Relaxed structures: F-43m BeSe(110) on I41/amd SrCu2O2(100)

6 cells of BeSe(110) on 2 of SrCu2O2(100), with [001] along [001]; the film is strained by −0.9% and −4.6% in the plane and +2.0% along its normal. The learned potential PET-MAD placed the film on the substrate, for up to three pairs of terminations. DFT then relaxed up to 6 Å on each side of the interface, with the rest of the substrate held and the rest of the film rigid, and the same atoms of each slab alone.

The interface (60 Be, 56 Cu, 56 O, 60 Se and 28 Sr atoms), relaxed in r2SCAN+rVV10:
260
Lattice="0 9.8326 0 -10.8364 0 0 0 0 50.4" pbc="T T F"
Cu -5.421 0.547 6.783
Cu -0.003 0.547 6.783
O -5.419 2.386 7.24
O -0.001 2.386 7.24
Sr -5.417 4.889 7.342
Sr 0.001 4.889 7.342
Cu -9.472 8.477 7.308
Cu -6.786 8.473 7.311
Cu -4.054 8.477 7.308
Cu -1.367 8.473 7.311
Sr -8.129 2.336 7.366
Sr -2.711 2.336 7.366
O -8.133 4.696 7.377
O -2.714 4.696 7.377
O -5.418 7.284 7.485
O 0 7.284 7.485
O -8.128 9.695 7.488
O -2.71 9.695 7.488
Cu -8.126 5.971 8.656
Cu -2.708 5.971 8.656
Cu -5.418 1.541 8.95
Cu 0 1.541 8.95
O -8.126 2.389 10.041
O -2.708 2.389 10.041
Cu -9.481 3.643 10.034
Cu -6.774 3.644 10.034
Cu -4.063 3.643 10.034
Cu -1.356 3.644 10.034
O -8.125 7.276 9.977
Sr -5.42 7.349 10.034
O -2.707 7.276 9.977
Sr -0.002 7.349 10.034
O -5.42 0.026 10.085
O -0.002 0.026 10.085
O -5.418 4.889 10.07
O 0 4.889 10.07
Sr -8.127 9.758 10.058
Sr -2.709 9.758 10.058
Cu -8.126 6.097 11.377
Cu -2.708 6.097 11.377
Cu -5.417 1.19 11.475
Cu 0.001 1.19 11.475
O -8.127 0.013 12.773
O -2.709 0.013 12.773
Sr -8.127 2.458 12.773
O -5.418 2.471 12.773
Sr -2.709 2.458 12.773
O 0 2.471 12.773
O -8.127 4.903 12.773
Sr -5.418 4.916 12.773
O -2.709 4.903 12.773
Sr 0 4.916 12.773
O -5.418 7.361 12.773
O 0 7.361 12.773
Cu -9.482 8.604 12.773
Cu -6.773 8.604 12.773
Cu -4.064 8.604 12.773
Cu -1.355 8.604 12.773
Cu -5.418 1.229 14.127
Cu 0 1.229 14.127
Cu -8.127 6.145 14.127
Cu -2.709 6.145 14.127
Sr -8.127 0 15.482
Sr -2.709 0 15.482
O -8.127 2.445 15.482
O -2.709 2.445 15.482
Cu -9.482 3.687 15.482
Cu -6.773 3.687 15.482
Cu -4.064 3.687 15.482
Cu -1.355 3.687 15.482
O -5.418 4.929 15.482
O 0 4.929 15.482
O -8.127 7.388 15.482
Sr -5.418 7.374 15.482
O -2.709 7.388 15.482
Sr 0 7.374 15.482
O -5.418 9.819 15.482
O 0 9.819 15.482
Cu -5.418 1.229 16.836
Cu 0 1.229 16.836
Cu -8.127 6.145 16.836
Cu -2.709 6.145 16.836
O -8.127 0.013 18.191
O -2.709 0.013 18.191
Sr -8.127 2.458 18.191
O -5.418 2.471 18.191
Sr -2.709 2.458 18.191
O 0 2.471 18.191
O -8.127 4.903 18.191
Sr -5.418 4.916 18.191
O -2.709 4.903 18.191
Sr 0 4.916 18.191
O -5.418 7.361 18.191
O 0 7.361 18.191
Cu -9.482 8.604 18.191
Cu -6.773 8.604 18.191
Cu -4.064 8.604 18.191
Cu -1.355 8.604 18.191
Cu -8.129 6.142 19.545
Cu -5.42 1.263 19.565
Cu -0.001 1.267 19.568
Cu -2.71 6.125 19.564
O -5.417 0.05 20.932
O -0.007 0.054 20.936
O -8.131 2.416 20.913
O -2.711 2.44 20.895
Cu -9.486 3.659 20.922
Cu -6.774 3.657 20.918
Cu -4.075 3.676 20.898
Cu -1.347 3.675 20.902
O -10.833 4.917 20.897
O -5.428 4.916 20.888
O -8.131 7.348 20.926
O -2.711 7.347 20.932
Sr -5.423 7.388 20.897
Sr 0 7.389 20.899
Sr -8.131 9.803 20.859
Sr -2.711 9.805 20.864
Cu -8.131 6.017 22.204
Cu -10.823 1.32 22.282
Cu -5.442 1.319 22.273
Cu -2.714 6.068 22.27
O -8.129 4.717 23.445
O -8.134 9.781 23.393
O -2.715 9.82 23.439
Sr -2.718 2.45 23.483
O -2.72 4.779 23.525
Sr -10.821 4.968 23.544
Sr -5.445 4.97 23.534
O -5.421 7.387 23.528
O -0.009 7.383 23.529
Sr -8.136 2.368 23.594
Cu -9.536 8.643 23.637
Cu -6.738 8.638 23.637
Cu -4.053 8.588 23.615
Cu -1.379 8.582 23.608
O -10.816 2.39 23.816
O -5.452 2.393 23.801
Cu -5.213 0.777 24.727
Cu -0.256 0.765 24.724
Se -8.214 4.483 26.599
Se -0.982 4.494 26.645
Se -0.944 9.435 26.647
Se -8.209 9.505 26.636
Se -4.603 4.496 26.654
Se -4.633 9.426 26.654
Be -2.786 8.373 26.95
Be -10.014 3.453 27.146
Be -9.96 8.39 27.068
Be -6.459 8.387 27.064
Be -6.411 3.462 27.153
Be -2.792 3.513 27.187
Be -8.212 5.582 28.55
Be -0.983 5.644 28.549
Be -8.21 0.688 28.597
Be -4.609 0.716 28.597
Be -0.975 0.715 28.597
Be -4.6 5.649 28.553
Se -10.001 6.878 28.609
Se -6.421 6.879 28.61
Se -2.79 6.921 28.577
Se -10.012 1.957 28.674
Se -6.409 1.959 28.673
Se -2.792 1.958 28.655
Be -10.021 3.196 30.507
Be -6.401 3.197 30.507
Be -2.792 3.198 30.504
Se -8.211 4.439 30.475
Se -4.595 4.454 30.461
Se -0.99 4.454 30.461
Be -10.012 8.089 30.486
Be -6.41 8.089 30.486
Be -2.792 8.098 30.48
Se -8.211 9.339 30.484
Se -4.601 9.341 30.471
Se -0.984 9.341 30.471
Be -8.211 0.723 32.336
Be -4.599 0.723 32.336
Be -0.987 0.723 32.336
Se -10.017 1.97 32.336
Se -6.405 1.97 32.336
Se -2.792 1.97 32.336
Be -8.211 5.639 32.336
Be -4.599 5.639 32.336
Be -0.987 5.639 32.336
Se -10.017 6.886 32.336
Se -6.405 6.886 32.336
Se -2.792 6.886 32.336
Be -10.017 3.181 34.195
Be -6.405 3.181 34.195
Be -2.792 3.181 34.195
Se -8.211 4.428 34.195
Se -4.599 4.428 34.195
Se -0.986 4.428 34.195
Be -10.017 8.098 34.195
Be -6.405 8.098 34.195
Be -2.792 8.098 34.195
Se -8.211 9.344 34.195
Se -4.599 9.344 34.195
Se -0.986 9.344 34.195
Be -8.211 0.723 36.054
Be -4.599 0.723 36.054
Be -0.987 0.723 36.054
Se -10.017 1.97 36.053
Se -6.405 1.97 36.053
Se -2.792 1.97 36.053
Be -8.211 5.639 36.054
Be -4.599 5.639 36.054
Be -0.987 5.639 36.054
Se -10.017 6.886 36.053
Se -6.405 6.886 36.053
Se -2.792 6.886 36.053
Be -10.017 3.181 37.912
Be -6.405 3.181 37.912
Be -2.792 3.181 37.912
Se -8.211 4.428 37.912
Se -4.599 4.428 37.912
Se -0.986 4.428 37.912
Be -10.017 8.098 37.912
Be -6.405 8.098 37.912
Be -2.792 8.098 37.912
Se -8.211 9.344 37.912
Se -4.599 9.344 37.912
Se -0.986 9.344 37.912
Be -8.21 0.731 39.74
Be -4.598 0.731 39.74
Be -0.986 0.731 39.74
Be -8.21 5.647 39.74
Be -4.598 5.647 39.74
Be -0.986 5.647 39.74
Se -10.017 1.98 39.776
Se -6.404 1.98 39.776
Se -2.792 1.98 39.776
Se -10.017 6.896 39.776
Se -6.404 6.896 39.776
Se -2.792 6.896 39.776
Se -8.21 4.43 41.594
Se -4.598 4.43 41.594
Se -0.986 4.43 41.594
Se -8.21 9.346 41.594
Se -4.598 9.346 41.594
Se -0.986 9.346 41.594
Be -10.015 3.169 41.685
Be -6.403 3.169 41.685
Be -2.791 3.169 41.685
Be -10.015 8.085 41.685
Be -6.403 8.085 41.685
Be -2.791 8.085 41.685
Be -8.209 1.09 43.059
Be -4.597 1.09 43.059
Be -0.985 1.09 43.059
Be -8.209 6.007 43.059
Be -4.597 6.007 43.059
Be -0.985 6.007 43.059
Se -10.015 2.077 43.626
Se -6.403 2.077 43.626
Se -2.791 2.077 43.626
Se -10.015 6.993 43.626
Se -6.403 6.993 43.626
Se -2.791 6.993 43.626

The strained slab of F-43m BeSe(110) alone (60 Be and 60 Se atoms), relaxed in r2SCAN+rVV10:
120
Lattice="0 9.8326 0 -10.8364 0 0 0 0 30.24" pbc="T T F"
Se -8.217 4.553 6.606
Se -4.605 4.553 6.606
Se -0.993 4.553 6.606
Se -8.217 9.469 6.606
Se -4.605 9.469 6.606
Se -0.993 9.469 6.606
Be -10.023 3.558 7.166
Be -6.411 3.558 7.166
Be -2.799 3.558 7.166
Be -10.023 8.474 7.166
Be -6.411 8.474 7.166
Be -2.799 8.474 7.166
Be -8.217 0.736 8.547
Be -4.605 0.736 8.547
Be -0.993 0.736 8.547
Be -8.217 5.652 8.547
Be -4.605 5.652 8.547
Be -0.993 5.652 8.547
Se -10.023 1.995 8.642
Se -6.411 1.995 8.642
Se -2.799 1.995 8.642
Se -10.023 6.912 8.642
Se -6.411 6.911 8.642
Se -2.799 6.911 8.642
Be -10.023 3.212 10.499
Be -6.411 3.212 10.499
Be -2.799 3.212 10.499
Se -8.217 4.465 10.462
Se -4.605 4.465 10.462
Se -0.992 4.465 10.462
Be -10.023 8.129 10.499
Be -6.411 8.129 10.499
Be -2.799 8.129 10.499
Se -8.217 9.381 10.462
Se -4.605 9.381 10.462
Se -0.992 9.381 10.462
Be -8.217 0.746 12.333
Be -4.605 0.746 12.333
Be -0.993 0.746 12.333
Se -10.023 1.993 12.332
Se -6.411 1.993 12.332
Se -2.799 1.993 12.332
Be -8.217 5.663 12.333
Be -4.605 5.663 12.333
Be -0.993 5.663 12.333
Se -10.023 6.909 12.332
Se -6.411 6.909 12.332
Se -2.799 6.909 12.332
Be -10.023 3.204 14.191
Be -6.411 3.204 14.191
Be -2.799 3.204 14.191
Se -8.217 4.451 14.191
Se -4.605 4.451 14.191
Se -0.993 4.451 14.191
Be -10.023 8.121 14.191
Be -6.411 8.121 14.191
Be -2.799 8.121 14.191
Se -8.217 9.367 14.191
Se -4.605 9.367 14.191
Se -0.993 9.367 14.191
Be -8.217 0.746 16.05
Be -4.605 0.746 16.05
Be -0.993 0.746 16.05
Se -10.023 1.993 16.05
Se -6.411 1.993 16.05
Se -2.799 1.993 16.05
Be -8.217 5.663 16.05
Be -4.605 5.663 16.05
Be -0.993 5.663 16.05
Se -10.023 6.909 16.05
Se -6.411 6.909 16.05
Se -2.799 6.909 16.05
Be -10.023 3.204 17.909
Be -6.411 3.204 17.909
Be -2.799 3.204 17.909
Se -8.217 4.451 17.909
Se -4.605 4.451 17.909
Se -0.993 4.451 17.909
Be -10.023 8.121 17.909
Be -6.411 8.121 17.909
Be -2.799 8.121 17.909
Se -8.217 9.367 17.909
Se -4.605 9.367 17.909
Se -0.993 9.367 17.909
Be -8.216 0.754 19.737
Be -4.604 0.754 19.737
Be -0.992 0.754 19.737
Be -8.216 5.67 19.737
Be -4.604 5.67 19.737
Be -0.992 5.67 19.737
Se -10.023 2.003 19.772
Se -6.411 2.003 19.772
Se -2.799 2.003 19.772
Se -10.023 6.919 19.772
Se -6.411 6.919 19.772
Se -2.799 6.919 19.772
Se -8.216 4.453 21.591
Se -4.604 4.453 21.591
Se -0.992 4.453 21.591
Se -8.216 9.369 21.591
Se -4.604 9.369 21.591
Se -0.992 9.369 21.591
Be -10.021 3.192 21.681
Be -6.409 3.192 21.681
Be -2.797 3.192 21.681
Be -10.021 8.108 21.681
Be -6.409 8.108 21.681
Be -2.797 8.108 21.681
Be -8.216 1.113 23.055
Be -4.603 1.113 23.055
Be -0.991 1.113 23.055
Be -8.216 6.03 23.055
Be -4.603 6.03 23.055
Be -0.991 6.03 23.055
Se -10.021 2.1 23.623
Se -6.409 2.1 23.623
Se -2.797 2.1 23.623
Se -10.021 7.016 23.623
Se -6.409 7.016 23.623
Se -2.797 7.016 23.623
